Relaxed crystal structures

Ba3Dy4O9 (P-62c), relaxed in r2SCAN:
{"group": "P-62c", "cell": {"a": 6.066, "c": 17.096}, "sites": [["Ba", "2a", 0, 0, 0], ["Ba", "4f", "1/3", "2/3", 0.1275], ["Dy", "4f", "2/3", "1/3", 0.0742], ["Dy", "2d", "2/3", "1/3", 0.25], ["Dy", "2b", 0, 0, 0.25], ["O", "6g", 0.5613, 0, 0], ["O", "12i", 0.7713, 0.6591, 0.1655]]}

Ba3Dy2O3(BO3)2 (P63/mmc), relaxed in r2SCAN:
{"group": "P6_3/mmc", "cell": {"a": 5.886, "c": 16.946}, "sites": [["Ba", "2b", 0, 0, 0.25], ["Ba", "4f", "2/3", "1/3", 0.1279], ["Dy", "4f", "1/3", "2/3", 0.1592], ["B", "4e", 0, 0, 0.0892], ["O", "12k", 0.1352, 0.2704, 0.097], ["O", "6h", 0.4931, -0.0138, 0.25]]}

Ra3Dy4O9 (P-62c), no spin, relaxed in r2SCAN:
{"group": "P-62c", "cell": {"a": 6.185, "c": 17.364}, "sites": [["Ra", "4e", 0, 0, 0.1334], ["Ra", "2d", "2/3", "1/3", 0.25], ["Dy", "4f", "1/3", "2/3", 0.1636], ["Dy", "4f", "2/3", "1/3", 0.0168], ["O", "12i", 0.4564, 0.9884, 0.083], ["O", "6h", 0.2176, 0.3478, 0.25]]}

Ra3Dy4O9 (P3), relaxed in r2SCAN:
{"group": "P3", "cell": {"a": 6.168, "c": 34.182}, "sites": [["Ra", "1a", 0, 0, 0], ["Ra", "1c", "2/3", "1/3", 0.0523], ["Ra", "1c", "2/3", "1/3", 0.1792], ["Ra", "1a", 0, 0, 0.2354], ["Ra", "1b", "1/3", "2/3", 0.3103], ["Ra", "1b", "1/3", "2/3", 0.4292], ["Ra", "1c", "2/3", "1/3", 0.4943], ["Ra", "1a", 0, 0, 0.558], ["Ra", "1a", 0, 0, 0.6768], ["Ra", "1b", "1/3", "2/3", 0.7397], ["Ra", "1c", "2/3", "1/3", 0.8071], ["Ra", "1c", "2/3", "1/3", 0.9332], ["Dy", "1b", "1/3", "2/3", 0.0342], ["Dy", "1b", "1/3", "2/3", 0.1209], ["Dy", "1a", 0, 0, 0.119], ["Dy", "1b", "1/3", "2/3", 0.209], ["Dy", "1c", "2/3", "1/3", 0.2839], ["Dy", "1a", 0, 0, 0.3611], ["Dy", "1c", "2/3", "1/3", 0.3769], ["Dy", "1a", 0, 0, 0.4548], ["Dy", "1b", "1/3", "2/3", 0.532], ["Dy", "1c", "2/3", "1/3", 0.6105], ["Dy", "1b", "1/3", "2/3", 0.6249], ["Dy", "1c", "2/3", "1/3", 0.7037], ["Dy", "1a", 0, 0, 0.7795], ["Dy", "1b", "1/3", "2/3", 0.856], ["Dy", "1a", 0, 0, 0.8733], ["Dy", "1b", "1/3", "2/3", 0.9467], ["O", "3d", 0.54, 0.9815, -0.0074], ["O", "3d", 0.1154, 0.34, 0.0778], ["O", "3d", 0.2036, 0.3388, 0.1619], ["O", "3d", 0.5349, 0.0036, 0.2441], ["O", "3d", 0.7597, 0.6486, 0.3285], ["O", "3d", 0.8987, 0.683, 0.4101], ["O", "3d", 0.1976, 0.3325, 0.4938], ["O", "3d", 0.4359, 0.9859, 0.5766], ["O", "3d", 0.5653, 0.0142, 0.6589], ["O", "3d", 0.7843, 0.6671, 0.7414], ["O", "3d", 0.2174, 0.3165, 0.8243], ["O", "3d", 0.1032, 0.351, 0.9057]]}

Ra3Dy4O9 (R-3c), no spin, relaxed in r2SCAN:
{"group": "R-3c", "cell": {"a": 6.178, "c": 50.763}, "sites": [["Ra", "6a", 0, 0, 0.25], ["Ra", "12c", 0, 0, 0.4601], ["Dy", "12c", 0, 0, 0.391], ["Dy", "12c", 0, 0, 0.3283], ["O", "18e", 0.4512, 0, 0.25], ["O", "36f", 0.2343, 0.3486, 0.3057]]}

Ba3Dy4O9 (P3), relaxed in r2SCAN:
{"group": "P3", "cell": {"a": 6.116, "c": 33.83}, "sites": [["Ba", "1a", 0, 0, 0], ["Ba", "1c", "2/3", "1/3", 0.0484], ["Ba", "1c", "2/3", "1/3", 0.1776], ["Ba", "1a", 0, 0, 0.2308], ["Ba", "1b", "1/3", "2/3", 0.3075], ["Ba", "1b", "1/3", "2/3", 0.427], ["Ba", "1c", "2/3", "1/3", 0.4923], ["Ba", "1a", 0, 0, 0.5541], ["Ba", "1a", 0, 0, 0.6749], ["Ba", "1b", "1/3", "2/3", 0.7358], ["Ba", "1c", "2/3", "1/3", 0.8035], ["Ba", "1c", "2/3", "1/3", 0.9325], ["Dy", "1b", "1/3", "2/3", 0.0318], ["Dy", "1b", "1/3", "2/3", 0.1189], ["Dy", "1a", 0, 0, 0.1167], ["Dy", "1b", "1/3", "2/3", 0.2075], ["Dy", "1c", "2/3", "1/3", 0.2814], ["Dy", "1a", 0, 0, 0.358], ["Dy", "1c", "2/3", "1/3", 0.3752], ["Dy", "1a", 0, 0, 0.4522], ["Dy", "1b", "1/3", "2/3", 0.5286], ["Dy", "1c", "2/3", "1/3", 0.6071], ["Dy", "1b", "1/3", "2/3", 0.6222], ["Dy", "1c", "2/3", "1/3", 0.7009], ["Dy", "1a", 0, 0, 0.7766], ["Dy", "1b", "1/3", "2/3", 0.8525], ["Dy", "1a", 0, 0, 0.8712], ["Dy", "1b", "1/3", "2/3", 0.9436], ["O", "3d", 0.5607, 0.9809, -0.0096], ["O", "3d", 0.0937, 0.3403, 0.0758], ["O", "3d", 0.2349, 0.3391, 0.1596], ["O", "3d", 0.4336, 0.0044, 0.2416], ["O", "3d", 0.9075, 0.6454, 0.3266], ["O", "3d", 0.7615, 0.6856, 0.4073], ["O", "3d", 0.2356, 0.3326, 0.4908], ["O", "3d", 0.4145, 0.984, 0.5738], ["O", "3d", 0.585, 0.0156, 0.6557], ["O", "3d", 0.7637, 0.6672, 0.7384], ["O", "3d", 0.2346, 0.314, 0.8217], ["O", "3d", 0.0852, 0.3539, 0.9026]]}

Ba3Dy4O9 (R-3c), relaxed in r2SCAN:
{"group": "R-3c", "cell": {"a": 6.118, "c": 50.327}, "sites": [["Ba", "6a", 0, 0, 0.25], ["Ba", "12c", 0, 0, 0.4595], ["Dy", "12c", 0, 0, 0.391], ["Dy", "12c", 0, 0, 0.328], ["O", "18e", 0.4309, 0, 0.25], ["O", "36f", 0.2539, 0.3502, 0.3059]]}
